Relaxed point defects in La2ZnTe2O2 (P-4m2)

Each is one defect in a periodic cell, named by the atoms that it adds and removes. Nearby atoms may have rearranged, and its site needn't be the most stable one. Unless it was free, the lattice is the bulk crystal's, which may come from another functional.

O in place of one La atom (La15O17Te16Zn8, charge -4, atomic moments summing to 0.7 μB), loosely relaxed in r2SCAN:
56
Lattice="-8.3613 -8.3613 0 8.3613 -8.3613 0 0 -8.3613 9.4994" pbc="T T T"
O -4.21 -12.559 0.087
O 4.215 -12.557 0.09
O -6.252 -10.555 0.123
O -2.067 -10.454 0.076
O 2.078 -10.451 0.077
O 6.261 -10.55 0.116
O -4.149 -8.433 0.08
O 4.144 -8.421 0.081
O 0.004 -8.347 0.146
O -2.064 -6.285 0.101
O 2.072 -6.28 0.105
O 0.001 -4.226 0.103
O 0.008 -12.39 0.167
La -4.155 -10.508 1.224
La 4.156 -10.502 1.221
La -4.251 -6.296 1.2
La 4.248 -6.291 1.207
La 0.007 -10.499 1.302
La 0.001 -6.284 1.29
La 0.001 -2.117 1.286
Te -2.148 -16.692 3.078
Te 2.16 -16.698 3.093
Te -2.146 -12.597 3.143
Te 2.157 -12.596 3.155
Te -2.134 -8.424 3.172
Te 2.141 -8.432 3.171
Te -6.317 -12.575 3.309
Te 6.325 -12.569 3.299
Zn 0 -16.433 4.54
Zn 0.001 -12.642 4.651
Zn 0.006 -8.697 4.681
Zn -4.107 -16.784 4.82
Zn 4.127 -16.775 4.832
Zn -4.127 -12.563 4.84
Zn 4.152 -12.552 4.839
Zn 0.001 -20.866 4.991
Te 0.006 -18.31 6.321
Te -4.156 -14.685 6.434
Te 4.176 -14.672 6.439
Te 0.009 -14.575 6.434
Te 0.005 -10.677 6.393
Te 0.004 -6.795 6.364
Te -4.196 -10.489 6.492
Te 4.205 -10.481 6.494
O -0.002 -20.926 6.915
La -1.89 -21 8.431
La 1.899 -20.997 8.419
La -2.073 -16.753 8.438
La 2.084 -16.751 8.432
La -2.107 -12.571 8.421
La 2.115 -12.57 8.42
La -6.33 -16.734 8.472
La 6.343 -16.729 8.479
O -6.064 -14.678 9.395
O 6.074 -14.683 9.41
O 0.007 -8.675 9.476

O in place of one Zn atom (La16O17Te16Zn7, charge +2), loosely relaxed in r2SCAN:
56
Lattice="-8.3613 -8.3613 0 8.3613 -8.3613 0 0 -8.3613 9.4994" pbc="T T T"
O -6.293 -10.405 0.004
O -2.049 -10.434 0.022
O 2.02 -10.425 0.006
O 4.136 -4.168 0.007
O 2.074 -14.697 0.101
O -0.027 -8.321 0.142
O -0.042 -12.585 0.161
La -4.156 -10.408 1.108
La 4.171 -10.351 1.105
La -4.108 -6.288 1.082
La 4.152 -6.317 1.128
La -0.018 -6.235 1.145
La -0.102 -2.042 1.091
La -0.081 -14.666 1.235
La -0.015 -10.419 1.267
Te 2.158 -12.401 2.915
Te -2.104 -16.722 3.04
Te 6.202 -12.536 2.952
Te -2.167 -8.299 3.132
Te -2.054 -12.525 3.178
Te 2.08 -8.059 3.21
Te -6.186 -12.2 3.322
Te 1.904 -17.713 3.517
Zn -0.188 -4.204 4.536
Zn 0.169 -12.282 4.617
Zn 4.155 -12.293 4.576
Zn -4.057 -16.694 4.719
Zn -4.182 -8.671 4.686
Zn -0.047 -8.25 4.739
Zn -3.96 -12.508 4.94
Te 0.773 -14.593 5.818
Te 3.592 -14.64 5.912
Te 0.018 -10.345 6.348
Te -4.068 -14.646 6.418
Te 4.22 -10.455 6.377
Te -0.17 -6.12 6.362
Te -0.023 -19.287 6.531
Te -4.156 -10.466 6.552
O -0.06 -17.322 6.887
La -1.971 -16.772 8.24
La 1.917 -16.763 8.279
La -6.27 -16.704 8.308
La 6.247 -16.704 8.283
La -2.099 -12.512 8.288
La 2.075 -12.469 8.335
La -2.098 -20.886 8.429
La 2.064 -20.943 8.462
O 4.136 -16.672 9.378
O -2.034 -14.629 9.392
O -2.112 -10.416 9.393
O -4.194 -16.729 9.478
O 8.329 -16.693 9.459
O 2.04 -14.589 9.46
O 6.233 -14.645 9.474
O -4.141 -12.537 9.493
O -0.018 -12.507 9.451

O in place of one Zn atom (La16O17Te16Zn7, charge +4), loosely relaxed in r2SCAN:
56
Lattice="-8.3613 -8.3613 0 8.3613 -8.3613 0 0 -8.3613 9.4994" pbc="T T T"
O -2.072 -10.475 0.026
O -0.05 -12.586 0.126
O -0.028 -8.347 0.121
O -6.272 -6.338 0.063
La -4.198 -10.399 1.044
La -0.042 -2.069 1.02
La -0.005 -14.67 1.122
La 4.122 -10.387 1.079
La -4.113 -6.299 1.065
La 4.101 -6.29 1.066
La -0.04 -6.243 1.109
La -0.007 -10.448 1.212
Te 2.155 -12.453 2.897
Te 6.235 -12.404 2.925
Te -2.139 -8.467 3.091
Te 2.079 -8.116 3.145
Te -6.194 -12.125 3.295
Te 1.883 -17.643 3.53
Te -2.05 -13.069 3.519
Te -1.963 -15.913 3.624
Zn 4.179 -12.27 4.532
Zn 8.178 -12.545 4.552
Zn 0.349 -12.403 4.746
Zn -4.15 -8.634 4.683
Zn -0.039 -8.304 4.723
Zn -4.298 -16.563 4.835
Zn -4.212 -12.532 5.042
Te 1.043 -14.737 5.757
Te 3.861 -14.593 5.922
Te -0.008 -10.408 6.327
Te 4.238 -10.387 6.298
Te -0.202 -6.156 6.309
Te -0.01 -19.253 6.529
Te -4.171 -10.445 6.535
Te -4.268 -14.599 6.557
O -0.085 -17.297 6.839
La -1.985 -16.785 8.225
La 1.913 -16.776 8.266
La -6.282 -16.71 8.255
La 6.229 -16.701 8.27
La -2.125 -12.495 8.288
La 2.07 -12.499 8.277
La -2.111 -20.911 8.392
La 2.06 -20.937 8.412
O 6.245 -18.751 9.447
O -4.206 -16.733 9.441
O 4.154 -16.684 9.439
O -2.041 -14.632 9.366
O 2.027 -14.603 9.419
O -0.017 -12.515 9.404
O 2.065 -10.424 9.432
O -0.039 -8.349 9.433
O 2.027 -18.8 9.498
O 6.227 -14.659 9.493
O -4.161 -12.522 9.498
O 4.123 -12.535 9.47

O in place of one Zn atom (La16O17Te16Zn7, charge -2), loosely relaxed in r2SCAN:
56
Lattice="-8.3613 -8.3613 0 8.3613 -8.3613 0 0 -8.3613 9.4994" pbc="T T T"
O -0.003 -12.611 0.049
O -0.002 -8.401 0.086
O -0.001 -4.135 0.114
La -4.157 -10.393 1.112
La 4.147 -10.4 1.113
La -4.174 -6.339 1.088
La 4.161 -6.339 1.097
La -0.002 -14.702 1.173
La -0.002 -10.473 1.162
La -0.003 -6.286 1.196
La 0.001 -2.046 1.238
Te -2.124 -16.714 3.029
Te 2.114 -16.711 3.04
Te -2.179 -12.535 2.987
Te 2.178 -12.54 2.993
Te -6.244 -12.562 3.091
Te 6.236 -12.566 3.084
Te -2.102 -8.389 3.115
Te 2.092 -8.399 3.116
Zn 0 -12.465 4.358
Zn -4.102 -16.736 4.694
Zn 4.1 -16.736 4.697
Zn -4.174 -12.552 4.744
Zn 4.179 -12.545 4.746
Zn -0.002 -8.485 4.698
Zn -0.002 -4.276 4.708
Te 0.001 -10.621 6.31
Te -0.005 -6.422 6.318
Te 0.001 -19.06 6.376
Te -4.136 -14.643 6.357
Te 4.132 -14.639 6.354
Te 0.007 -14.078 6.414
Te -4.189 -10.467 6.35
Te 4.185 -10.463 6.358
O 0.003 -16.049 6.849
La -1.935 -16.739 8.172
La 1.939 -16.736 8.17
La -2.059 -20.917 8.307
La 2.056 -20.917 8.296
La -6.257 -16.738 8.274
La 6.255 -16.738 8.279
La -2.095 -12.509 8.393
La 2.095 -12.514 8.378
O -4.149 -16.727 9.37
O 4.145 -16.728 9.377
O -6.279 -14.673 9.436
O -2.029 -14.654 9.448
O 6.278 -14.674 9.44
O -0.001 -8.386 9.446
O -6.273 -18.785 9.482
O -2.053 -18.827 9.453
O 2.053 -18.824 9.453
O 6.274 -18.781 9.489
O 2.03 -14.655 9.455
O -4.21 -12.553 9.471
O 4.189 -12.548 9.487

O in place of one Zn atom (La16O17Te16Zn7, charge -4), loosely relaxed in r2SCAN:
56
Lattice="-8.3613 -8.3613 0 8.3613 -8.3613 0 0 -8.3613 9.4994" pbc="T T T"
O -4.165 -12.55 0.004
O -2.062 -10.525 0.045
O -2.059 -6.207 0.036
O 0.02 -12.596 0.077
O 0.02 -4.135 0.068
La -4.169 -10.417 1.13
La 0.031 -10.432 1.148
La 4.178 -10.426 1.111
La -4.168 -6.308 1.126
La 0.032 -6.294 1.147
La 4.177 -6.305 1.12
La 0.013 -14.675 1.193
La 0.014 -2.054 1.185
Te -2.153 -16.726 2.782
Te 2.114 -12.535 3.049
Te 2.108 -8.356 3.041
Te 2.108 -16.718 3.054
Te -6.261 -12.534 3.058
Te -2.068 -12.541 3.109
Te 6.293 -12.538 3.109
Te -2.078 -8.357 3.086
Zn 4.177 -12.576 4.705
Zn -4.183 -12.508 4.703
Zn -4.237 -8.357 4.673
Zn 0.084 -8.367 4.652
Zn -8.314 -12.533 4.759
Zn 0.06 -12.534 4.754
Zn -3.297 -16.728 5.052
O -1.834 -16.675 6.177
Te 4.22 -14.654 6.339
Te -4.143 -10.427 6.332
Te -0.013 -10.391 6.336
Te -0.016 -6.335 6.326
Te -4.286 -14.506 6.364
Te 4.083 -10.575 6.361
Te 0.153 -19.004 6.459
Te 0.168 -14.414 6.465
La -2.026 -16.727 8.203
La 2.056 -16.723 8.208
La -2.044 -20.885 8.318
La 2.087 -20.921 8.311
La -6.252 -16.722 8.269
La 6.286 -16.724 8.282
La -2.044 -12.568 8.31
La 2.092 -12.528 8.314
O 4.148 -16.723 9.346
O -4.211 -16.724 9.431
O 6.293 -14.643 9.443
O -2.067 -10.448 9.435
O 0.02 -8.362 9.447
O 2.104 -18.811 9.46
O 0.082 -16.724 9.48
O -6.273 -14.659 9.473
O 2.106 -14.639 9.463
O -4.165 -12.541 9.496
O 2.09 -10.427 9.469

O in place of one Zn atom (La16O17Te16Zn7, charge -3, atomic moments summing to 0.7 μB), loosely relaxed in r2SCAN:
56
Lattice="-8.3613 -8.3613 0 8.3613 -8.3613 0 0 -8.3613 9.4994" pbc="T T T"
O -2.083 -6.244 0.049
O 0.009 -4.154 0.037
O 0.006 -12.59 0.061
O -2.083 -10.504 0.054
La 4.144 -10.421 1.11
La 4.142 -6.314 1.094
La -0.007 -14.681 1.173
La -4.209 -10.435 1.161
La 0.023 -10.449 1.173
La -4.211 -6.302 1.163
La 0.023 -6.291 1.171
La -0.007 -2.061 1.175
Te -2.174 -16.724 2.771
Te 2.069 -16.725 3.034
Te 2.08 -8.362 2.996
Te -6.247 -12.569 3.051
Te -2.115 -12.548 3.08
Te 2.13 -12.521 3.066
Te 6.291 -12.545 3.093
Te -2.105 -8.367 3.095
Zn 0.086 -8.38 4.644
Zn 4.089 -16.718 4.653
Zn -4.188 -12.545 4.735
Zn 0.011 -12.501 4.665
Zn 4.219 -12.492 4.733
Zn 0.049 -4.233 4.741
Zn -2.814 -16.633 5.189
O -1.269 -16.478 6.285
Te 4.181 -14.619 6.329
Te -4.156 -10.436 6.336
Te -0.005 -10.441 6.328
Te 4.229 -10.423 6.349
Te -0.024 -6.363 6.334
Te 0.075 -19.067 6.448
Te -4.204 -14.584 6.376
Te 0.035 -14.443 6.372
La 2.017 -16.744 8.193
La -2.066 -20.889 8.319
La 2.069 -20.928 8.302
La -6.266 -16.726 8.266
La 6.265 -16.73 8.263
La -2.084 -12.564 8.331
La 2.078 -12.526 8.305
La -2.064 -16.735 8.352
O 4.116 -16.729 9.335
O 2.071 -18.816 9.44
O 6.267 -14.655 9.429
O 2.063 -14.64 9.417
O -2.093 -10.442 9.439
O -0.003 -8.373 9.431
O 4.167 -20.907 9.497
O -4.239 -16.728 9.473
O 0.031 -16.729 9.476
O -6.285 -14.658 9.463
O 4.159 -12.546 9.479
O 2.078 -10.447 9.455

Te in place of one La atom (La15O16Te17Zn8, charge +1), loosely relaxed in r2SCAN:
56
Lattice="-8.3613 -8.3613 0 8.3613 -8.3613 0 0 -8.3613 9.4994" pbc="T T T"
O 0.007 -16.522 0.008
O 0.008 -12.743 0.004
O -2.052 -10.482 0.002
O 2.07 -10.478 0
O -6.29 -10.429 0.003
O 0.004 -8.375 0.043
O -2.099 -6.272 0.043
O 2.113 -6.272 0.043
O 0.004 -4.168 0.043
O -2.053 -2.062 0.005
Te 0.003 -14.628 0.794
La -4.176 -10.453 1.193
La 0.004 -10.463 1.22
La 4.183 -10.452 1.191
La -4.195 -6.274 1.211
La 0.004 -6.272 1.222
La 4.197 -6.27 1.21
La 0.005 -2.08 1.221
Te -2.121 -16.692 3.117
Te 2.125 -16.731 3.123
Te -2.119 -12.571 3.119
Te -6.264 -12.54 3.118
Te 2.127 -12.53 3.122
Te 6.27 -12.54 3.112
Te -2.091 -8.359 3.109
Te 2.095 -8.368 3.116
Zn 0 -20.9 4.749
Zn 0 -16.675 4.692
Zn 0.002 -12.589 4.693
Zn -4.18 -8.368 4.748
Zn -0.001 -8.367 4.747
Zn -4.173 -12.531 4.753
Zn 4.181 -12.534 4.751
Zn 4.185 -8.373 4.75
Te 0.01 -18.805 6.391
Te -4.184 -14.637 6.413
Te -0.001 -14.634 6.406
Te 4.2 -14.634 6.412
Te 0.009 -10.459 6.391
Te 4.176 -10.454 6.418
Te -4.187 -10.449 6.419
Te 0.005 -6.272 6.367
La 2.133 -20.851 8.241
La -2.118 -20.85 8.243
La -6.23 -16.779 8.244
La 6.244 -16.776 8.246
La -2.071 -16.71 8.344
La 2.087 -16.708 8.343
La -2.072 -12.555 8.344
La 2.085 -12.558 8.342
O -1.846 -22.994 9.483
O 1.857 -22.995 9.478
O -4.14 -20.929 9.493
O -4.212 -16.699 9.494
O 4.22 -16.697 9.495
O -4.213 -12.569 9.494

Te in place of one La atom (La15O16Te17Zn8, charge -1), relaxed in r2SCAN:
56
Lattice="-8.3613 -8.3613 0 8.3613 -8.3613 0 0 -8.3613 9.4994" pbc="T T T"
O 0.008 -12.435 0.005
O -2.089 -10.454 0.006
O 6.271 -10.454 0.007
O 2.093 -10.446 0.007
O -0.005 -8.363 0.033
O -2.085 -6.272 0.028
O 2.08 -6.272 0.027
O 6.147 -6.267 0.003
O -0.004 -4.182 0.031
O 2.094 -2.102 0.008
O 0.008 -0.127 0.004
Te 0.008 -14.626 0.414
La -4.184 -10.456 1.2
La 0.001 -10.452 1.229
La 4.18 -10.45 1.2
La -4.187 -6.274 1.224
La -0.003 -6.271 1.21
La 4.18 -6.272 1.224
La 0 -2.095 1.232
Te -2.124 -16.708 3.115
Te 2.12 -16.713 3.122
Te -6.247 -12.531 3.117
Te -2.121 -12.548 3.112
Te 2.119 -12.547 3.117
Te 6.247 -12.534 3.124
Te -2.106 -8.367 3.124
Te 2.113 -8.364 3.117
Zn 4.145 -16.752 4.747
Zn -0.005 -16.675 4.685
Zn -0.003 -12.587 4.684
Zn 4.137 -12.508 4.747
Zn 0.01 -8.367 4.711
Zn 0.007 -4.162 4.705
Zn -4.139 -16.746 4.752
Zn -4.133 -12.513 4.75
Te 0.013 -6.265 6.256
Te 0.003 -18.793 6.36
Te -4.186 -14.631 6.385
Te 0.004 -14.631 6.393
Te 4.181 -14.631 6.379
Te -4.183 -10.451 6.43
Te 0.005 -10.468 6.359
Te 4.178 -10.45 6.429
La -2.122 -20.875 8.31
La 2.128 -20.862 8.3
La -6.241 -16.766 8.307
La 6.249 -16.751 8.318
La -2.085 -16.719 8.342
La 2.084 -16.717 8.34
La -2.084 -12.546 8.342
La 2.084 -12.55 8.338
O 4.182 -20.896 9.498
O -4.18 -16.733 9.498
O 4.173 -16.732 9.497
O -6.174 -14.63 9.497
O 4.172 -12.534 9.495

Te in place of one La atom (La15O16Te17Zn8, charge -3), loosely relaxed in r2SCAN:
56
Lattice="-8.3613 -8.3613 0 8.3613 -8.3613 0 0 -8.3613 9.4994" pbc="T T T"
O 6.266 -10.439 0.01
O 4.246 -12.485 0.056
O 2.149 -10.385 0.07
La -4.153 -10.407 1.14
La 0.018 -6.225 1.127
La 4.227 -6.173 1.081
La 0.044 -1.938 1.072
La 0.004 -10.46 1.166
La 4.219 -10.396 1.191
La -4.179 -6.269 1.162
Te -1.25 -15.699 1.982
Te 2.11 -12.559 3.001
Te 2.217 -16.728 3.131
Te 6.302 -12.612 3.101
Te -6.297 -12.485 3.071
Te -2.209 -12.388 3.088
Te -2.01 -8.318 3.097
Te 2.149 -8.294 3.109
Te -2.077 -17.373 3.949
Zn -0.018 -12.583 4.547
Zn 4.128 -12.52 4.653
Zn -4.223 -12.371 4.709
Zn -4.092 -8.369 4.741
Zn 0.027 -4.201 4.726
Zn 0.039 -8.389 4.753
Zn 0.348 -16.777 4.937
Zn -4.362 -16.605 4.93
Te 0.028 -10.56 6.247
Te 0.03 -14.595 6.338
Te 4.16 -14.593 6.295
Te 0.043 -6.276 6.344
Te -4.166 -14.473 6.371
Te 4.146 -10.485 6.415
Te 0.189 -18.912 6.483
Te -4.137 -10.398 6.451
La -2.018 -20.864 8.293
La -2.049 -16.698 8.291
La 2.135 -16.715 8.339
La -6.221 -16.636 8.264
La 6.314 -16.633 8.303
La -2.082 -12.477 8.342
La 2.106 -12.477 8.292
La 2.06 -20.95 8.473
O 0.079 -8.665 8.976
O 6.011 -14.525 9.133
O -0.009 -20.675 9.399
O -6.012 -14.655 9.367
O -4.203 -20.81 9.455
O -6.207 -18.79 9.482
O -2.074 -18.73 9.479
O -4.087 -16.71 9.468
O 0.023 -16.686 9.48
O 4.147 -16.701 9.496
O -2.044 -14.608 9.46
O 2.086 -14.588 9.463
O 0.015 -12.491 9.472

Te in place of one La atom (La15O16Te17Zn8, charge -5), loosely relaxed in r2SCAN:
56
Lattice="-8.3613 -8.3613 0 8.3613 -8.3613 0 0 -8.3613 9.4994" pbc="T T T"
O 0.001 -8.392 0.048
O -2.047 -6.277 0.008
O 2.063 -6.272 0.015
O -4.096 -4.165 0.022
O 0.003 -4.21 0.002
O 4.105 -4.161 0.025
O -2.136 -10.472 0.109
O 2.142 -10.463 0.112
O -4.106 -8.428 0.08
O 4.114 -8.423 0.093
O -2.088 -2.159 0.053
O 2.101 -2.16 0.058
La 0.001 -10.658 1.163
La -4.187 -10.484 1.24
La 4.193 -10.487 1.235
La -4.196 -6.261 1.183
La 0.005 -6.29 1.191
La 4.208 -6.257 1.189
La 0.003 -2.072 1.192
Te -0.013 -13.903 1.379
Te -2.163 -16.696 3.034
Te 2.177 -16.689 3.053
Te 2.059 -8.345 3.148
Te 6.357 -12.563 3.156
Te -6.345 -12.546 3.157
Te -2.05 -8.363 3.153
Te -2.416 -12.352 3.38
Te 2.42 -12.349 3.364
Zn 0.003 -13.444 3.896
Zn 0.002 -16.627 4.529
Zn -4.191 -8.435 4.726
Zn 4.216 -8.433 4.705
Zn 0.004 -20.813 4.847
Zn 0.012 -8.409 4.824
Zn 4.38 -12.506 4.925
Zn -4.374 -12.508 4.953
Te 0.007 -18.577 6.202
Te 0.003 -14.588 6.298
Te -4.166 -14.73 6.367
Te 4.168 -14.711 6.358
Te 0.002 -10.459 6.407
Te 0.014 -6.241 6.39
Te -4.24 -10.407 6.536
Te 4.256 -10.406 6.517
La -2.075 -12.531 8.319
La 2.089 -12.531 8.321
La -2.078 -20.979 8.355
La 2.073 -20.994 8.374
La -2.082 -16.783 8.405
La 2.097 -16.785 8.412
La -6.306 -16.737 8.398
La 6.323 -16.728 8.402
O -0.001 -20.228 8.681
O -5.84 -14.699 9.202
O 5.84 -14.687 9.188
O 0.006 -8.611 9.401

Te in place of one La atom (La15O16Te17Zn8, charge +2, atomic moments summing to 0.6 μB), loosely relaxed in r2SCAN:
56
Lattice="-8.3613 -8.3613 0 8.3613 -8.3613 0 0 -8.3613 9.4994" pbc="T T T"
O 0.006 -16.537 0
O 0.007 -12.731 0.001
O -2.057 -10.483 0.002
O 0.003 -8.377 0.038
O -2.099 -6.272 0.047
O 2.109 -6.271 0.036
O 0.003 -4.166 0.038
O -2.058 -2.061 0.003
Te 0.005 -14.632 0.788
La -4.182 -10.455 1.159
La 0.008 -10.464 1.188
La 4.179 -10.449 1.16
La -4.188 -6.272 1.186
La 0.006 -6.271 1.2
La 4.187 -6.271 1.179
La 0.007 -2.078 1.189
Te 2.106 -16.719 3.145
Te -6.257 -12.528 3.131
Te 2.103 -12.547 3.144
Te 6.265 -12.51 3.132
Te -2.097 -8.387 3.133
Te 2.102 -8.372 3.131
Te -2.084 -16.678 3.163
Te -2.087 -12.578 3.159
Zn -8.358 -12.543 4.749
Zn 0.003 -8.362 4.749
Zn -4.173 -16.72 4.763
Zn 0.025 -16.69 4.76
Zn 4.17 -16.73 4.758
Zn 0.021 -12.574 4.759
Zn -4.172 -12.548 4.764
Zn 4.168 -12.538 4.756
Te 0.002 -18.822 6.397
Te -4.188 -14.635 6.42
Te 0.007 -14.633 6.429
Te 4.194 -14.635 6.402
Te -4.179 -10.458 6.395
Te 4.184 -10.452 6.393
Te -0.001 -10.447 6.397
Te 0.005 -6.272 6.353
La -2.115 -20.86 8.235
La 2.126 -20.86 8.233
La -6.236 -16.768 8.235
La 6.247 -16.766 8.236
La -2.073 -16.71 8.334
La 2.08 -16.709 8.325
La -2.073 -12.555 8.334
La 2.08 -12.556 8.324
O -1.871 -22.995 9.49
O 1.88 -22.994 9.482
O 2.072 -18.839 9.493
O -4.211 -16.7 9.493
O 4.213 -16.698 9.487
O -4.212 -12.566 9.493
O 4.214 -12.567 9.485
O 2.072 -10.428 9.495

Te in place of one La atom (La15O16Te17Zn8, charge -2, atomic moments summing to 0.6 μB), loosely relaxed in r2SCAN:
56
Lattice="-8.3613 -8.3613 0 8.3613 -8.3613 0 0 -8.3613 9.4994" pbc="T T T"
O 4.173 -8.389 -0.001
La 0.024 -10.483 1.101
La 4.187 -10.471 1.124
La -4.176 -10.429 1.121
La -4.194 -6.272 1.135
La 0.013 -6.269 1.111
La 4.209 -6.261 1.066
La 0.024 -2.054 1.1
Te -1.26 -14.689 2.588
Te 2.165 -16.721 3.041
Te 2.157 -12.529 3.03
Te 6.32 -12.593 3.126
Te -6.245 -12.538 3.078
Te 2.123 -8.356 3.077
Te -2.039 -8.313 3.115
Te -2.057 -12.042 3.345
Te -2.051 -17.29 3.384
Zn -8.303 -12.527 4.74
Zn 4.167 -12.523 4.697
Zn -4.179 -8.391 4.698
Zn 0.058 -8.37 4.73
Zn 0.235 -16.734 4.781
Zn -4.269 -12.494 4.793
Zn 0.221 -12.511 4.762
Zn 4.09 -8.415 4.794
Te -4.094 -14.639 6.281
Te 4.163 -14.638 6.281
Te 0.043 -6.274 6.333
Te 0.098 -18.819 6.403
Te 0.052 -14.624 6.381
Te 4.177 -10.484 6.417
Te -4.171 -10.429 6.417
Te 0.087 -10.442 6.39
La -2.03 -20.938 8.287
La -2.077 -16.737 8.298
La 2.129 -16.74 8.3
La 6.329 -16.677 8.295
La -2.08 -12.522 8.302
La 2.125 -12.52 8.296
La 2.047 -20.972 8.363
La -6.313 -16.655 8.359
O 5.974 -14.622 9.146
O -0.008 -20.701 9.325
O -6.009 -14.634 9.325
O -0.008 -8.56 9.32
O 2.089 -14.629 9.448
O -4.192 -20.866 9.491
O -6.234 -18.829 9.487
O -2.09 -18.776 9.482
O 2.132 -18.793 9.488
O -4.124 -16.735 9.473
O 0.019 -16.715 9.461
O -2.056 -14.632 9.459
O -4.126 -12.529 9.478
O 0.016 -12.545 9.461
O -2.092 -10.484 9.485

Te in place of one La atom (La15O16Te17Zn8, charge -4, atomic moments summing to 0.6 μB), loosely relaxed in r2SCAN:
56
Lattice="-8.3613 -8.3613 0 8.3613 -8.3613 0 0 -8.3613 9.4994" pbc="T T T"
O -6.262 -10.484 0.038
O -2.117 -10.461 0.048
O 2.125 -10.457 0.048
O 6.27 -10.479 0.038
O -4.143 -8.381 0.039
O 0.001 -8.401 0.043
O 4.144 -8.375 0.043
O -2.061 -6.268 0.009
O 2.07 -6.266 0.009
O -0.001 -4.184 0.018
La 0 -10.64 1.144
La -4.192 -10.456 1.194
La 4.193 -10.455 1.192
La 0 -6.282 1.184
La -4.224 -6.241 1.157
La 4.223 -6.24 1.168
La -0.001 -2.037 1.175
Te 0.02 -14.329 1.803
Te -2.203 -16.764 3.128
Te 2.213 -16.763 3.134
Te -6.329 -12.543 3.126
Te 6.333 -12.545 3.125
Te -2.049 -8.339 3.112
Te 2.055 -8.331 3.112
Te -2.349 -12.33 3.255
Te 2.37 -12.317 3.274
Zn 0.009 -13.321 4.134
Zn 0.002 -16.683 4.592
Zn -4.127 -8.423 4.745
Zn 4.14 -8.419 4.744
Zn 0.001 -20.866 4.792
Zn -4.321 -12.497 4.85
Zn 0.005 -8.438 4.784
Zn 4.35 -12.491 4.866
Te 0.005 -18.698 6.281
Te 0.006 -6.27 6.349
Te -4.16 -14.661 6.357
Te 0.007 -14.65 6.391
Te 4.178 -14.666 6.359
Te -0.001 -10.484 6.381
Te -4.195 -10.42 6.491
Te 4.214 -10.413 6.495
La -2.099 -20.945 8.281
La 2.103 -20.942 8.278
La -2.067 -12.514 8.323
La 2.075 -12.514 8.325
La -2.086 -16.752 8.386
La 2.097 -16.754 8.384
La -6.324 -16.694 8.364
La 6.332 -16.684 8.372
O 0.002 -20.529 8.976
O -5.981 -14.611 9.255
O 5.992 -14.604 9.279
O 0.003 -8.591 9.34
O -4.115 -12.513 9.494
O 4.118 -12.514 9.493

Te in place of one Zn atom (La16O16Te17Zn7, charge +2), loosely relaxed in r2SCAN:
56
Lattice="-8.3613 -8.3613 0 8.3613 -8.3613 0 0 -8.3613 9.4994" pbc="T T T"
O -6.26 -10.445 0.005
O 6.255 -10.441 0.01
O -4.175 -8.361 0.003
O 4.16 -8.361 0.04
O 8.36 -8.361 0.002
O -6.259 -6.278 0.006
O 6.254 -6.283 0.011
La 0.001 -14.612 1.129
La -0.002 -2.107 1.13
La -4.143 -10.471 1.156
La -0.005 -10.468 1.17
La 4.134 -10.479 1.169
La -4.144 -6.253 1.157
La -0.006 -6.255 1.172
La 4.134 -6.244 1.173
Te -2.222 -16.727 3.03
Te 2.263 -16.718 3.02
Te -2.096 -12.562 3.116
Te 2.09 -12.568 3.119
Te -6.274 -12.501 3.116
Te 6.262 -12.51 3.112
Te -2.078 -8.365 3.1
Te 2.084 -8.359 3.108
Te 0.029 -16.718 4.719
Zn -4.18 -12.546 4.744
Zn 4.181 -12.545 4.746
Zn -0.001 -12.411 4.681
Zn 0.002 -8.359 4.747
Zn -0.004 -4.312 4.677
Zn -4.026 -8.355 4.832
Zn 4.054 -8.358 4.825
Te -4.16 -14.627 6.385
Te 4.143 -14.631 6.391
Te -4.219 -10.453 6.382
Te 4.204 -10.456 6.378
Te -0.004 -10.433 6.393
Te -0.003 -6.288 6.396
Te -0.02 -18.963 6.465
Te -0.013 -14.48 6.469
La -2.116 -20.947 8.323
La 2.107 -20.942 8.318
La -6.261 -16.722 8.314
La 6.252 -16.723 8.326
La -2.113 -12.499 8.32
La 2.104 -12.504 8.315
La -2.102 -16.722 8.352
La 2.103 -16.725 8.358
O -0.004 -20.914 9.472
O -2.079 -18.828 9.484
O 2.079 -18.826 9.49
O -0.001 -16.723 9.496
O -2.079 -14.617 9.484
O 2.078 -14.618 9.493
O -4.184 -12.545 9.494
O -0.004 -12.532 9.474
O 4.175 -12.54 9.494

Te in place of one Zn atom (La16O16Te17Zn7, charge +1, atomic moments summing to 0.6 μB), loosely relaxed in r2SCAN:
56
Lattice="-8.3613 -8.3613 0 8.3613 -8.3613 0 0 -8.3613 9.4994" pbc="T T T"
O -0.004 -16.739 0.036
O -6.262 -10.452 0.018
O 6.26 -10.45 0.022
O -0.004 -8.368 0.015
O -6.268 -6.288 -0.001
O -0.003 -4.161 0.012
La -4.129 -10.493 1.135
La 4.123 -10.497 1.147
La -4.154 -6.272 1.142
La 4.147 -6.263 1.15
La -0.002 -14.63 1.151
La -0.003 -10.478 1.176
La -0.004 -6.263 1.177
La -0.002 -2.117 1.169
Te -2.353 -16.813 3.01
Te 2.376 -16.822 3
Te -2.081 -12.578 3.133
Te 2.078 -12.583 3.14
Te -6.272 -12.523 3.13
Te 6.266 -12.528 3.125
Te -2.072 -8.379 3.101
Te 2.069 -8.378 3.104
Te 0.021 -16.309 4.407
Zn -0.002 -20.898 4.748
Zn -4.178 -12.548 4.741
Zn 4.182 -12.548 4.744
Zn 0 -8.351 4.75
Zn -0.001 -12.446 4.75
Zn -4.007 -8.371 4.855
Zn 4.011 -8.373 4.851
Te 0 -18.851 6.424
Te -4.168 -14.635 6.391
Te 4.148 -14.636 6.396
Te -4.196 -10.471 6.396
Te 4.185 -10.475 6.393
Te -0.004 -10.409 6.398
Te -0.002 -6.277 6.38
Te -0.013 -14.444 6.591
La -2.076 -20.94 8.292
La 2.074 -20.938 8.294
La -6.266 -16.732 8.329
La -2.079 -16.736 8.327
La 2.081 -16.735 8.331
La 6.262 -16.732 8.337
La -2.109 -12.506 8.337
La 2.102 -12.507 8.333
O -0.003 -20.932 9.498
O -2.065 -18.839 9.486
O 2.066 -18.836 9.494
O -4.161 -16.737 9.475
O 4.147 -16.737 9.497
O 6.266 -14.65 9.498
O -2.078 -14.625 9.494
O 2.077 -14.627 9.495
O -4.2 -12.556 9.486
O 4.193 -12.552 9.482
